Relaxed point defects in SbAsSe3 (Pnma)

Each is one defect in a periodic cell, named by the atoms that it adds and removes. Nearby atoms may have rearranged, and its site needn't be the most stable one. Unless it was free, the lattice is the bulk crystal's, which may come from another functional.

One interstitial Sb atom (As12Sb13Se36, charge +5), loosely relaxed in r2SCAN+rVV10:
61
Lattice="9.6193 0 0 0 11.6165 0 0 0 13.8664" pbc="T T T"
Se 8.019 6.744 0.343
Se 8.191 10.708 0.309
Se 7.954 2.9 0.357
As 3.082 3.079 0.633
As 3.113 6.665 0.602
As 3.01 10.678 0.579
Se 4.782 1.077 1.612
Se 4.726 4.927 1.57
Se 4.745 8.59 1.605
Sb 6.232 10.645 1.926
Sb 0.229 8.708 2.023
Sb 0.245 1.025 2.112
Sb 0.059 4.865 2.185
Se 1.904 2.998 2.938
Se 1.889 6.759 2.89
Se 1.915 10.665 2.905
Se 6.859 2.84 3.977
Se 6.882 6.84 3.98
Se 6.905 10.667 4.341
Sb 5.336 4.835 4.813
Se 0.1 4.872 5.216
Sb 5.021 8.669 5.223
Se 0.163 1.001 5.331
Sb 4.968 1.012 5.272
Se 0.19 8.742 5.35
As 8.269 2.881 6.084
As 8.261 6.713 6.097
As 8.58 10.573 6.463
Se 3.326 2.93 6.603
Se 3.298 6.752 6.577
Se 3.332 10.635 6.553
Se 6.455 4.853 7.199
Se 6.463 1.016 7.382
Se 6.464 8.674 7.372
As 1.659 1.211 7.693
As 1.688 8.431 7.687
As 1.462 4.814 7.895
Se 0.064 2.886 8.633
Se 0.086 6.703 8.628
Se 0.278 10.608 8.632
Sb 4.734 6.735 8.82
Sb 4.738 2.91 8.87
Sb 4.656 10.64 8.865
Se 3.036 1.003 9.844
Se 3.04 8.642 9.838
Se 2.975 4.828 9.871
Se 7.408 1.043 10.785
Se 7.454 8.643 10.762
Se 7.63 4.842 10.865
Sb 9.068 10.674 11.214
Sb 9.163 6.798 11.833
Sb 9.135 2.894 11.868
Se 4.62 10.605 12.132
Se 4.675 2.917 12.205
Se 4.705 6.756 12.188
As 6.011 1.073 13.045
As 5.988 8.687 13.004
As 6.181 4.884 13.287
Se 1.501 8.773 13.544
Se 1.524 0.973 13.605
Se 1.512 4.796 13.602

One interstitial Sb atom (As12Sb13Se36, charge +4, atomic moments summing to 0.7 μB), loosely relaxed in r2SCAN+rVV10:
61
Lattice="9.6193 0 0 0 11.6165 0 0 0 13.8664" pbc="T T T"
Se 8.246 10.592 0.139
Se 7.974 6.767 0.329
Se 7.985 2.924 0.358
As 3.1 3.084 0.647
As 3.125 6.666 0.638
As 3.059 10.682 0.592
Se 4.729 4.893 1.574
Se 4.717 8.719 1.631
Se 4.622 1.098 1.707
Sb 0.189 1.01 1.915
Sb 0.222 8.705 1.971
Sb 6.25 10.765 1.956
Sb 0.045 4.873 2.106
Se 1.868 10.68 2.847
Se 1.834 2.968 2.877
Se 1.872 6.766 2.892
Se 6.868 2.836 3.988
Se 6.875 6.824 3.987
Se 6.841 10.625 4.42
Sb 5.338 4.822 4.848
Se 0.103 4.861 5.233
Sb 5.022 8.635 5.234
Se 0.157 0.999 5.293
Sb 5.001 1.015 5.302
Se 0.189 8.74 5.326
As 8.291 2.87 6.106
As 8.274 6.707 6.121
As 8.611 10.589 6.459
Se 3.306 2.922 6.596
Se 3.27 6.741 6.588
Se 3.338 10.626 6.553
Se 6.478 4.849 7.229
Se 6.475 1.014 7.429
Se 6.457 8.653 7.399
As 1.629 1.145 7.689
As 1.656 8.506 7.696
As 1.455 4.817 7.88
Se 0.054 2.859 8.624
Se 0.068 6.714 8.62
Se 0.223 10.615 8.613
Sb 4.701 6.731 8.823
Sb 4.693 2.921 8.865
Sb 4.661 10.631 8.862
Se 3.022 0.983 9.844
Se 2.938 4.826 9.893
Se 3.026 8.648 9.85
Se 7.521 8.68 10.816
Se 7.505 1.006 10.862
Se 7.595 4.839 10.87
Sb 9.22 10.656 11.481
Sb 9.162 6.781 11.84
Sb 9.167 2.927 11.866
Se 4.662 10.612 12.129
Se 4.694 2.891 12.179
Se 4.713 6.761 12.196
As 6.038 1.049 13.001
As 6.068 8.698 13.02
As 6.154 4.891 13.235
Se 1.552 0.996 13.495
Se 1.536 8.738 13.514
Se 1.516 4.868 13.585

One interstitial As atom (As13Sb12Se36, charge +5), loosely relaxed in r2SCAN+rVV10:
61
Lattice="9.6193 0 0 0 11.6165 0 0 0 13.8664" pbc="T T T"
Se 7.997 2.889 0.335
Se 8.019 6.727 0.321
Se 8.079 10.586 0.262
As 3.209 6.625 0.645
As 3.091 10.632 0.579
As 3.156 3.079 0.671
Se 4.746 4.888 1.592
Se 4.732 0.93 1.72
Se 4.742 8.746 1.674
Sb 0.203 0.98 1.906
Sb 0.217 8.666 1.969
As 6.151 10.678 1.996
Sb 0.125 4.837 2.065
Se 1.889 10.651 2.826
Se 1.862 2.926 2.894
Se 1.895 6.755 2.894
Se 6.792 2.883 4.018
Se 6.829 6.833 4.024
Se 6.913 10.668 4.233
Sb 5.261 4.858 4.941
Sb 5.051 8.663 5.229
Se 0.142 1.019 5.285
Sb 5.035 1.039 5.265
Se 0.063 4.87 5.257
Se 0.166 8.776 5.318
As 8.264 2.892 6.132
As 8.24 6.746 6.162
As 8.549 10.642 6.385
Se 3.303 2.923 6.547
Se 3.267 6.809 6.561
Se 3.277 10.638 6.56
Se 6.478 4.88 7.276
Se 6.478 0.996 7.419
Se 6.489 8.713 7.385
As 1.586 1.109 7.675
As 1.6 8.635 7.671
As 1.427 4.858 7.826
Se 0.042 2.886 8.607
Se 0.048 6.727 8.616
Se 0.114 10.647 8.564
Sb 4.646 2.922 8.842
Sb 4.643 6.805 8.827
Sb 4.617 10.661 8.851
Se 2.96 0.991 9.837
Se 2.945 4.863 9.852
Se 2.943 8.719 9.85
Se 7.566 0.953 10.917
Se 7.591 4.827 10.879
Se 7.584 8.702 10.886
Sb 9.299 10.649 11.712
Sb 9.195 6.762 11.835
Sb 9.204 2.903 11.853
Se 4.699 10.584 12.1
Se 4.716 2.871 12.169
Se 4.747 6.739 12.175
As 6.075 1.016 13.006
As 6.104 8.696 13.016
As 6.2 4.844 13.168
Se 1.566 0.959 13.478
Se 1.51 8.737 13.511
Se 1.622 4.804 13.57

Sb in place of one Se atom (As12Sb13Se35, charge -1), loosely relaxed in r2SCAN+rVV10:
60
Lattice="9.6193 0 0 0 11.6165 0 0 0 13.8664" pbc="T T T"
Se 7.974 2.866 0.325
Se 7.971 10.677 0.318
Se 7.951 6.773 0.377
As 3.35 6.777 0.748
As 3.416 2.94 0.788
As 3.417 10.614 0.817
Se 4.79 4.91 1.676
Se 4.794 8.725 1.684
Sb 0.231 0.98 1.814
Sb 5.004 0.997 1.77
Sb 0.193 4.84 1.875
Sb 0.195 8.715 1.863
Se 1.879 2.928 2.882
Se 1.858 6.794 2.873
Se 1.888 10.659 2.873
Se 6.747 6.785 4.035
Se 6.787 2.921 4.058
Se 6.795 10.647 4.055
Sb 5.132 0.958 5.05
Sb 5.11 4.839 5.067
Sb 5.11 8.703 5.066
Se 0.042 1.008 5.296
Se 0.033 4.888 5.276
Se 0.032 8.751 5.277
As 8.231 2.871 6.224
As 8.246 6.754 6.204
As 8.226 10.625 6.219
Se 3.285 6.769 6.538
Se 3.256 2.878 6.57
Se 3.246 10.656 6.568
Se 6.428 4.837 7.342
Se 6.426 8.721 7.338
Se 6.461 0.972 7.367
As 1.462 0.989 7.681
As 1.441 4.868 7.67
As 1.45 8.733 7.669
Se 0.046 2.889 8.599
Se 0.005 6.725 8.591
Se 0.041 10.571 8.603
Sb 4.556 6.777 8.847
Sb 4.561 2.904 8.869
Sb 4.552 10.658 8.874
Se 2.889 4.832 9.84
Se 2.89 8.69 9.841
Se 2.9 0.959 9.867
Se 7.773 0.96 10.846
Se 7.635 4.825 10.944
Se 7.644 8.707 10.935
Sb 9.325 2.888 11.912
Sb 9.328 10.672 11.909
Sb 9.391 6.778 12.053
Se 4.744 2.873 12.219
Se 4.735 6.739 12.165
Se 4.758 10.61 12.172
As 6.185 4.848 13.033
As 6.185 8.738 13.011
As 6.204 0.973 13.173
Se 1.556 0.985 13.433
Se 1.465 4.897 13.457
Se 1.482 8.691 13.453

Sb in place of one As atom (As11Sb13Se36, charge +1, atomic moments summing to 0.7 μB), relaxed in r2SCAN+rVV10:
60
Lattice="9.6193 0 0 0 11.6165 0 0 0 13.8664" pbc="T T T"
Se 8.039 2.892 0.386
Se 8.038 6.764 0.388
Se 8.035 10.635 0.398
As 3.418 2.888 0.784
As 3.407 6.764 0.782
As 3.417 10.64 0.784
Se 4.848 1.005 1.673
Se 4.844 4.874 1.679
Se 4.845 8.746 1.675
Sb 0.273 0.962 1.888
Sb 0.271 4.834 1.889
Sb 0.274 8.71 1.891
Se 1.95 2.91 2.908
Se 1.954 6.784 2.903
Se 1.951 10.653 2.909
Se 6.741 2.915 4.012
Se 6.748 6.779 3.995
Se 6.734 10.644 4.014
Sb 5.078 0.961 5.038
Sb 5.078 4.841 5.003
Sb 5.075 8.691 4.992
Se 9.559 0.995 5.214
Se 0.015 4.894 5.254
Se -0.001 8.732 5.258
As 8.197 6.747 6.134
As 8.153 2.92 6.165
As 8.145 10.567 6.175
Se 3.24 2.913 6.545
Se 3.208 6.768 6.533
Se 3.238 10.642 6.54
Se 6.402 0.978 7.312
Se 6.395 4.843 7.28
Se 6.383 8.712 7.276
Sb 1.39 0.98 7.629
As 1.382 4.891 7.694
As 1.377 8.684 7.7
Se 9.509 2.987 8.628
Se 9.577 6.74 8.602
Se 9.514 10.488 8.63
Sb 4.568 2.929 8.833
Sb 4.497 6.779 8.826
Sb 4.565 10.631 8.826
Se 2.868 4.836 9.844
Se 2.866 8.708 9.842
Se 2.955 0.97 9.894
Se 7.701 0.959 10.971
Se 7.694 4.835 10.981
Se 7.694 8.705 10.979
Sb 9.366 2.91 11.99
Sb 9.384 6.778 12.007
Sb 9.364 10.647 11.999
Se 4.799 2.865 12.196
Se 4.79 6.738 12.19
Se 4.795 10.602 12.197
As 6.22 0.979 13.094
As 6.22 4.861 13.093
As 6.215 8.713 13.091
Se 1.609 0.971 13.499
Se 1.605 4.849 13.494
Se 1.608 8.715 13.494

As in place of one Se atom (As13Sb12Se35, charge -1), loosely relaxed in r2SCAN+rVV10:
60
Lattice="9.6193 0 0 0 11.6165 0 0 0 13.8664" pbc="T T T"
Se 7.998 2.882 0.371
Se 8 6.766 0.407
Se 8.005 10.655 0.373
As 3.456 2.837 0.809
As 3.376 6.769 0.755
As 3.464 10.7 0.832
As 4.922 1 1.683
Se 4.821 4.878 1.675
Se 4.826 8.762 1.686
Sb 0.271 0.973 1.866
Sb 0.263 4.835 1.884
Sb 0.262 8.716 1.875
Se 1.925 2.908 2.916
Se 1.919 6.794 2.902
Se 1.936 10.675 2.914
Se 6.771 2.923 4.01
Se 6.744 6.787 4.025
Se 6.775 10.646 4.013
Sb 5.117 0.963 4.934
Sb 5.09 4.839 5.032
Sb 5.088 8.701 5.037
Se 0.019 1.011 5.274
Se 0.014 4.889 5.269
Se 0.013 8.753 5.269
As 8.202 2.871 6.193
As 8.221 6.753 6.196
As 8.207 10.631 6.192
Se 3.22 2.883 6.538
Se 3.251 6.768 6.527
Se 3.219 10.656 6.546
Se 6.395 0.972 7.274
Se 6.402 4.837 7.313
Se 6.406 8.726 7.313
As 1.419 0.99 7.675
As 1.411 4.863 7.664
As 1.418 8.739 7.66
Se 0 2.882 8.587
Se 9.607 6.73 8.59
Se 9.618 10.582 8.591
Sb 4.544 2.9 8.81
Sb 4.534 6.78 8.826
Sb 4.535 10.658 8.826
Se 2.878 0.959 9.839
Se 2.885 4.826 9.827
Se 2.878 8.701 9.829
Se 7.739 0.961 10.903
Se 7.664 4.828 10.972
Se 7.666 8.705 10.968
Sb 9.308 2.882 11.939
Sb 9.311 10.678 11.942
Sb 9.41 6.781 12.065
Se 4.77 2.855 12.239
Se 4.761 6.741 12.194
Se 4.767 10.612 12.21
As 6.199 4.852 13.087
As 6.195 8.748 13.071
As 6.163 0.981 13.266
Se 1.572 0.985 13.474
Se 1.54 4.884 13.474
Se 1.554 8.698 13.473
